Relaxed structures from a DFT study of the reaction SiCl2(g) → SiCl2* (addition to dangling bonds; the Si atom bridges the two sites) at two neighbouring top atoms (bare C and bare C) on otherwise H-covered 4H-SiC(000-1)

They can include metastable forms and reference structures, such as a clean host or a free molecule. Learned potentials proposed many of the starting structures, and made any amorphous part.

A slab (C48H22Si48), relaxed in r2SCAN+rVV10 with the first 36 atoms held:
118
Lattice="10.6518 0 0 -5.3259 9.2247 0 0 0 22.5" pbc="T T F"
H 3.551 0 6
H 8.877 0 6
H 0.888 1.538 6
H 6.213 1.538 6
H -1.775 3.075 6
H 3.551 3.075 6
H 0.888 4.612 6
H 6.213 4.612 6
H -1.775 6.15 6
H 3.551 6.15 6
H -4.438 7.687 6
H 0.888 7.687 6
Si 3.551 0 7.49
Si 8.877 0 7.49
Si 0.888 1.538 7.49
Si 6.213 1.538 7.49
Si -1.775 3.075 7.49
Si 3.551 3.075 7.49
Si 0.888 4.612 7.49
Si 6.213 4.612 7.49
Si -1.775 6.15 7.49
Si 3.551 6.15 7.49
Si -4.438 7.687 7.49
Si 0.888 7.687 7.49
C 0 0 8.117
C 5.326 0 8.117
C 2.663 1.538 8.117
C 7.989 1.538 8.117
C 0 3.075 8.117
C 5.326 3.075 8.117
C -2.663 4.612 8.117
C 2.663 4.612 8.117
C 0 6.15 8.117
C 5.326 6.15 8.117
C -2.663 7.687 8.117
C 2.663 7.687 8.117
Si 2.665 1.537 10.012
Si 7.99 1.537 10.012
Si 0 3.077 10.006
Si 5.324 3.076 10.011
Si -2.662 4.611 10.005
Si 2.663 4.614 10.009
Si 5.326 6.148 10.005
Si 0 6.152 10.005
Si -2.663 7.686 10.009
Si 2.664 7.689 10.005
Si -0.002 9.224 10.011
Si 5.326 9.223 10.006
C 3.552 0 10.647
C 8.877 0 10.643
C 0.887 1.537 10.635
C -1.775 3.074 10.643
C 3.552 3.075 10.647
C 0.886 4.615 10.637
C 6.217 4.612 10.637
C -1.775 6.147 10.636
C 3.551 6.152 10.636
C 0.891 7.688 10.637
C 6.212 7.685 10.637
C 6.207 1.537 10.651
Si 8.879 0.001 12.529
Si 0.881 1.538 12.52
Si 6.224 1.537 12.545
Si -1.773 3.074 12.529
Si 3.546 3.09 12.547
Si 0.883 4.617 12.521
Si 6.221 4.616 12.52
Si -1.773 6.143 12.519
Si 3.553 6.157 12.519
Si 0.895 7.684 12.52
Si 6.209 7.682 12.52
Si -1.78 9.209 12.546
C 4.425 1.537 13.143
C 1.763 3.079 13.132
C 4.45 4.631 13.132
C 1.781 6.148 13.15
C -3.545 6.151 13.15
C -0.876 7.668 13.131
C -3.563 9.221 13.131
C -0.888 1.538 13.157
C 7.104 3.077 13.161
C -0.888 4.61 13.154
C 4.439 7.689 13.154
C 1.778 9.223 13.161
Si -0.875 1.538 15.049
Si 1.792 3.076 15.046
Si -0.877 4.611 15.046
Si 4.452 4.618 15.04
Si 1.789 6.147 15.042
Si -3.537 6.152 15.042
Si -0.873 7.68 15.039
Si 4.449 7.688 15.046
Si -3.535 9.224 15.045
Si 7.112 3.08 15.054
Si 1.786 9.219 15.054
Si 4.449 1.539 15.162
C 3.568 3.091 15.472
C -1.758 9.209 15.467
C 8.889 0 15.644
C 0.902 1.538 15.639
C -1.763 3.075 15.644
C 0.9 4.614 15.638
C 6.226 4.618 15.639
C -1.764 6.148 15.639
C 3.561 6.152 15.639
C -4.426 7.686 15.639
C 0.901 7.682 15.639
C 6.243 1.537 15.673
H 0.906 1.537 16.739
H -1.76 3.077 16.745
H 0.903 4.613 16.739
H 6.213 4.623 16.739
H 3.559 6.144 16.739
H -1.766 6.156 16.739
H -4.423 7.687 16.739
H 0.887 7.676 16.739
H 3.566 9.223 16.745
H 6.284 1.538 16.772

A slab (C48H22Si48, net moment 2 μB), relaxed in r2SCAN+rVV10 with the first 36 atoms held:
118
Lattice="10.6518 0 0 -5.3259 9.2247 0 0 0 22.5" pbc="T T F"
H 3.551 0 6
H 8.877 0 6
H 0.888 1.538 6
H 6.213 1.538 6
H -1.775 3.075 6
H 3.551 3.075 6
H 0.888 4.612 6
H 6.213 4.612 6
H -1.775 6.15 6
H 3.551 6.15 6
H -4.438 7.687 6
H 0.888 7.687 6
Si 3.551 0 7.49
Si 8.877 0 7.49
Si 0.888 1.538 7.49
Si 6.213 1.538 7.49
Si -1.775 3.075 7.49
Si 3.551 3.075 7.49
Si 0.888 4.612 7.49
Si 6.213 4.612 7.49
Si -1.775 6.15 7.49
Si 3.551 6.15 7.49
Si -4.438 7.687 7.49
Si 0.888 7.687 7.49
C 0 0 8.117
C 5.326 0 8.117
C 2.663 1.538 8.117
C 7.989 1.538 8.117
C 0 3.075 8.117
C 5.326 3.075 8.117
C -2.663 4.612 8.117
C 2.663 4.612 8.117
C 0 6.15 8.117
C 5.326 6.15 8.117
C -2.663 7.687 8.117
C 2.663 7.687 8.117
Si 0 -0.001 10.007
Si 5.325 0 10.008
Si 2.664 1.538 10.009
Si 7.99 1.538 10.007
Si 0 3.076 10.007
Si 5.325 3.075 10.008
Si -2.663 4.612 10.007
Si 2.663 4.612 10.008
Si 5.326 6.149 10.007
Si 0 6.15 10.007
Si -2.663 7.687 10.008
Si 2.663 7.688 10.007
C 3.55 -0.001 10.644
C 8.877 0 10.642
C 0.887 1.537 10.639
C 6.215 1.537 10.64
C -1.775 3.075 10.642
C 3.55 3.076 10.644
C 0.887 4.613 10.641
C 6.214 4.612 10.641
C -1.776 6.149 10.641
C 3.55 6.151 10.641
C 0.888 7.687 10.641
C 6.213 7.686 10.641
Si 8.877 0 12.526
Si 0.882 1.538 12.522
Si 6.22 1.537 12.523
Si -1.775 3.075 12.526
Si 3.55 3.079 12.533
Si 0.885 4.614 12.524
Si 6.217 4.614 12.524
Si -1.776 6.146 12.524
Si 3.55 6.153 12.524
Si 0.891 7.686 12.524
Si 6.211 7.685 12.524
Si -1.776 9.221 12.532
C 1.767 0 13.148
C 4.446 1.537 13.139
C 1.767 3.075 13.148
C 4.443 4.621 13.148
C -0.883 7.679 13.148
C 9.762 1.537 13.156
C 7.102 3.076 13.156
C -0.889 4.611 13.156
C 1.777 6.149 13.156
C -3.549 6.151 13.156
C 4.437 7.688 13.156
C 1.776 9.224 13.156
Si 9.761 1.537 15.047
Si 7.102 3.076 15.048
Si -0.889 4.611 15.047
Si 1.778 6.147 15.048
Si -3.548 6.152 15.047
Si 4.437 7.689 15.047
Si 1.776 9.223 15.047
Si 1.762 0.001 15.052
Si 4.452 1.538 15.06
Si 1.763 3.074 15.052
Si 4.446 4.626 15.053
Si -0.88 7.673 15.052
C 3.55 3.079 15.492
C -1.776 9.221 15.49
C 8.876 0 15.644
C -1.776 3.075 15.644
C 0.885 4.614 15.646
C 6.218 4.615 15.646
C -1.776 6.145 15.648
C 3.55 6.154 15.648
C 0.892 7.685 15.646
C 6.211 7.685 15.646
C 0.881 1.537 15.65
C 6.223 1.537 15.65
H 8.876 0 16.744
H 0.879 1.538 16.75
H -1.776 3.075 16.744
H 0.884 4.616 16.747
H 6.22 4.615 16.747
H -1.777 6.143 16.748
H 3.549 6.156 16.748
H 0.895 7.685 16.747
H 6.21 7.683 16.747
H 6.228 1.537 16.75

A slab (C48H22Si48), relaxed in r2SCAN+rVV10 with the first 36 atoms held:
118
Lattice="10.6518 0 0 -5.3259 9.2247 0 0 0 22.5" pbc="T T F"
H 3.551 0 6
H 8.877 0 6
H 0.888 1.538 6
H 6.213 1.538 6
H -1.775 3.075 6
H 3.551 3.075 6
H 0.888 4.612 6
H 6.213 4.612 6
H -1.775 6.15 6
H 3.551 6.15 6
H -4.438 7.687 6
H 0.888 7.687 6
Si 3.551 0 7.49
Si 8.877 0 7.49
Si 0.888 1.538 7.49
Si 6.213 1.538 7.49
Si -1.775 3.075 7.49
Si 3.551 3.075 7.49
Si 0.888 4.612 7.49
Si 6.213 4.612 7.49
Si -1.775 6.15 7.49
Si 3.551 6.15 7.49
Si -4.438 7.687 7.49
Si 0.888 7.687 7.49
C 0 0 8.117
C 5.326 0 8.117
C 2.663 1.538 8.117
C 7.989 1.538 8.117
C 0 3.075 8.117
C 5.326 3.075 8.117
C -2.663 4.612 8.117
C 2.663 4.612 8.117
C 0 6.15 8.117
C 5.326 6.15 8.117
C -2.663 7.687 8.117
C 2.663 7.687 8.117
Si 0 0 10.007
Si 5.325 0 10.008
Si 2.664 1.538 10.009
Si 7.99 1.537 10.007
Si 0 3.076 10.007
Si 5.325 3.075 10.008
Si -2.663 4.612 10.007
Si 2.663 4.612 10.008
Si 5.326 6.149 10.007
Si 0 6.15 10.007
Si -2.663 7.688 10.008
Si 2.663 7.688 10.007
C 3.55 -0.001 10.644
C 8.877 0 10.642
C 0.887 1.537 10.64
C 6.215 1.537 10.64
C -1.775 3.075 10.642
C 3.55 3.076 10.644
C 0.887 4.613 10.641
C 6.214 4.612 10.641
C -1.776 6.149 10.641
C 3.55 6.151 10.641
C -4.439 7.687 10.641
C 0.888 7.687 10.641
Si 8.876 0 12.526
Si 0.882 1.538 12.522
Si 6.22 1.537 12.523
Si -1.775 3.075 12.526
Si 3.55 3.078 12.532
Si 0.885 4.614 12.524
Si 6.217 4.614 12.524
Si -1.776 6.146 12.524
Si 3.55 6.153 12.524
Si 0.891 7.686 12.524
Si 6.211 7.685 12.524
Si -1.775 9.221 12.531
C 1.768 0 13.148
C 4.446 1.537 13.141
C 1.767 3.075 13.148
C 4.443 4.621 13.148
C -0.883 7.679 13.148
C 7.102 -0.001 13.156
C 9.762 1.538 13.157
C 7.102 3.076 13.156
C -0.889 4.612 13.157
C 1.777 6.149 13.156
C -3.549 6.151 13.156
C 4.437 7.688 13.157
Si 9.76 1.538 15.048
Si 7.102 3.077 15.048
Si -0.889 4.611 15.048
Si 1.777 6.147 15.048
Si -3.549 6.152 15.048
Si 4.437 7.689 15.048
Si 1.776 9.223 15.048
Si 1.761 0.001 15.052
Si 4.453 1.538 15.058
Si 1.762 3.074 15.053
Si 4.445 4.626 15.052
Si -0.88 7.673 15.052
C 3.55 3.08 15.492
C -1.776 9.22 15.49
C 8.876 0 15.644
C -1.776 3.075 15.644
C 0.885 4.615 15.647
C 6.218 4.615 15.647
C -1.776 6.145 15.648
C 3.55 6.154 15.648
C 0.892 7.685 15.647
C 6.211 7.685 15.647
C 0.881 1.538 15.651
C 6.222 1.537 15.651
H 8.876 0 16.745
H -1.776 3.075 16.745
H 0.883 4.617 16.747
H 6.22 4.615 16.747
H -1.777 6.143 16.748
H 3.549 6.156 16.748
H 0.894 7.685 16.747
H 6.209 7.683 16.747
H 0.878 1.538 16.751
H 6.228 1.537 16.751

A slab (C48H22Si48), relaxed in r2SCAN+rVV10 with the first 36 atoms held:
118
Lattice="10.6518 0 0 -5.3259 9.2247 0 0 0 27.5" pbc="T T F"
H 3.551 0 6
H 8.877 0 6
H 0.888 1.538 6
H 6.213 1.538 6
H -1.775 3.075 6
H 3.551 3.075 6
H 0.888 4.612 6
H 6.213 4.612 6
H -1.775 6.15 6
H 3.551 6.15 6
H -4.438 7.687 6
H 0.888 7.687 6
Si 3.551 0 7.49
Si 8.877 0 7.49
Si 0.888 1.538 7.49
Si 6.213 1.538 7.49
Si -1.775 3.075 7.49
Si 3.551 3.075 7.49
Si 0.888 4.612 7.49
Si 6.213 4.612 7.49
Si -1.775 6.15 7.49
Si 3.551 6.15 7.49
Si -4.438 7.687 7.49
Si 0.888 7.687 7.49
C 0 0 8.117
C 5.326 0 8.117
C 2.663 1.538 8.117
C 7.989 1.538 8.117
C 0 3.075 8.117
C 5.326 3.075 8.117
C -2.663 4.612 8.117
C 2.663 4.612 8.117
C 0 6.15 8.117
C 5.326 6.15 8.117
C -2.663 7.687 8.117
C 2.663 7.687 8.117
Si 5.324 -0.001 10.011
Si 2.665 1.537 10.012
Si 7.991 1.538 10.012
Si 0 3.077 10.006
Si 5.323 3.076 10.011
Si -2.662 4.611 10.005
Si 2.662 4.614 10.01
Si 5.325 6.147 10.005
Si 0 6.152 10.005
Si -2.664 7.686 10.009
Si 2.664 7.689 10.005
Si 5.326 9.223 10.006
C 3.551 0 10.646
C 8.877 0.001 10.643
C 0.887 1.537 10.635
C -1.775 3.075 10.643
C 3.551 3.075 10.647
C 0.886 4.615 10.637
C 6.217 4.612 10.637
C -1.775 6.147 10.636
C 3.55 6.152 10.636
C 0.891 7.688 10.637
C 6.212 7.685 10.637
C 6.208 1.538 10.65
Si 8.879 0.001 12.529
Si 0.88 1.538 12.52
Si 6.225 1.537 12.544
Si -1.773 3.074 12.529
Si 3.546 3.091 12.547
Si 0.883 4.617 12.521
Si 6.22 4.616 12.521
Si -1.773 6.142 12.519
Si 3.553 6.157 12.52
Si 0.895 7.684 12.52
Si 6.208 7.682 12.521
Si -1.78 9.209 12.546
C 4.426 1.537 13.141
C 1.763 3.078 13.132
C 4.45 4.632 13.132
C -0.876 7.668 13.131
C -3.563 9.221 13.131
C 9.763 1.538 13.157
C 7.104 3.077 13.161
C -0.888 4.611 13.154
C 1.781 6.148 13.15
C -3.545 6.152 13.15
C 4.438 7.689 13.154
C 1.778 9.223 13.161
Si 1.789 -0.001 15.045
Si -0.876 1.537 15.05
Si 1.792 3.076 15.046
Si -0.878 4.611 15.046
Si 4.45 4.616 15.041
Si 1.788 6.147 15.042
Si -3.539 6.152 15.043
Si -0.874 7.68 15.038
Si 4.448 7.688 15.046
Si 7.11 3.08 15.054
Si 1.785 9.219 15.054
Si 4.448 1.54 15.16
C 3.566 3.09 15.475
C -1.758 9.21 15.463
C 8.888 0 15.645
C 0.901 1.538 15.639
C -1.764 3.075 15.645
C 0.898 4.613 15.639
C 6.225 4.618 15.639
C -1.766 6.148 15.64
C 3.561 6.152 15.639
C -4.427 7.686 15.639
C 0.899 7.681 15.639
C 6.242 1.537 15.672
H 0.905 1.537 16.739
H -1.762 3.077 16.746
H 0.903 4.612 16.739
H 6.212 4.622 16.739
H 3.559 6.143 16.739
H -1.767 6.156 16.74
H -4.423 7.689 16.739
H 0.886 7.676 16.739
H 3.564 9.222 16.746
H 6.281 1.537 16.771

A slab (C48H22Si48, net moment 2 μB), relaxed in r2SCAN+rVV10 with the first 36 atoms held:
118
Lattice="10.6518 0 0 -5.3259 9.2247 0 0 0 27.5" pbc="T T F"
H 3.551 0 6
H 8.877 0 6
H 0.888 1.538 6
H 6.213 1.538 6
H -1.775 3.075 6
H 3.551 3.075 6
H 0.888 4.612 6
H 6.213 4.612 6
H -1.775 6.15 6
H 3.551 6.15 6
H -4.438 7.687 6
H 0.888 7.687 6
Si 3.551 0 7.49
Si 8.877 0 7.49
Si 0.888 1.538 7.49
Si 6.213 1.538 7.49
Si -1.775 3.075 7.49
Si 3.551 3.075 7.49
Si 0.888 4.612 7.49
Si 6.213 4.612 7.49
Si -1.775 6.15 7.49
Si 3.551 6.15 7.49
Si -4.438 7.687 7.49
Si 0.888 7.687 7.49
C 0 0 8.117
C 5.326 0 8.117
C 2.663 1.538 8.117
C 7.989 1.538 8.117
C 0 3.075 8.117
C 5.326 3.075 8.117
C -2.663 4.612 8.117
C 2.663 4.612 8.117
C 0 6.15 8.117
C 5.326 6.15 8.117
C -2.663 7.687 8.117
C 2.663 7.687 8.117
Si 0 -0.001 10.007
Si 5.325 0 10.008
Si 2.664 1.538 10.009
Si 7.99 1.538 10.007
Si 0 3.076 10.007
Si 5.325 3.075 10.009
Si -2.663 4.612 10.007
Si 2.663 4.612 10.008
Si 5.326 6.149 10.007
Si 0 6.15 10.007
Si -2.663 7.687 10.008
Si 2.663 7.688 10.007
C 3.55 -0.001 10.644
C 8.877 0 10.642
C 0.887 1.537 10.639
C 6.215 1.538 10.64
C -1.775 3.075 10.642
C 3.55 3.076 10.645
C 0.887 4.613 10.641
C 6.214 4.612 10.641
C -1.776 6.149 10.641
C 3.55 6.151 10.641
C 0.888 7.687 10.641
C 6.213 7.686 10.641
Si 8.876 0 12.526
Si 0.882 1.538 12.522
Si 6.22 1.537 12.523
Si -1.775 3.075 12.526
Si 3.55 3.078 12.534
Si 0.885 4.614 12.525
Si 6.217 4.614 12.525
Si -1.776 6.146 12.524
Si 3.55 6.153 12.524
Si 0.891 7.686 12.525
Si 6.211 7.685 12.525
Si -1.776 9.221 12.533
C 1.767 0 13.147
C 4.447 1.537 13.139
C 1.767 3.074 13.148
C 4.443 4.621 13.149
C -0.883 7.678 13.148
C 9.761 1.537 13.156
C 7.102 3.076 13.156
C -0.889 4.611 13.156
C 1.777 6.149 13.156
C -3.549 6.151 13.156
C 4.437 7.688 13.156
C 1.776 9.224 13.156
Si 9.76 1.538 15.047
Si 7.102 3.077 15.048
Si -0.889 4.611 15.048
Si 1.778 6.147 15.048
Si -3.548 6.152 15.048
Si 4.437 7.689 15.048
Si 1.776 9.223 15.047
Si 1.763 0.002 15.052
Si 4.451 1.538 15.06
Si 1.762 3.074 15.053
Si 4.446 4.626 15.053
Si -0.88 7.674 15.053
C 3.55 3.08 15.492
C -1.775 9.22 15.489
C 8.876 0 15.643
C 6.222 1.537 15.65
C -1.776 3.075 15.644
C 0.885 4.614 15.647
C 6.219 4.615 15.647
C -1.776 6.146 15.648
C 3.55 6.155 15.648
C 0.893 7.685 15.646
C 6.211 7.686 15.646
C 0.881 1.538 15.65
H 8.875 0 16.744
H 6.226 1.538 16.75
H -1.775 3.075 16.744
H 0.884 4.615 16.747
H 6.22 4.615 16.747
H -1.777 6.143 16.748
H 3.549 6.157 16.748
H 0.895 7.685 16.747
H 6.21 7.684 16.747
H 0.879 1.538 16.75
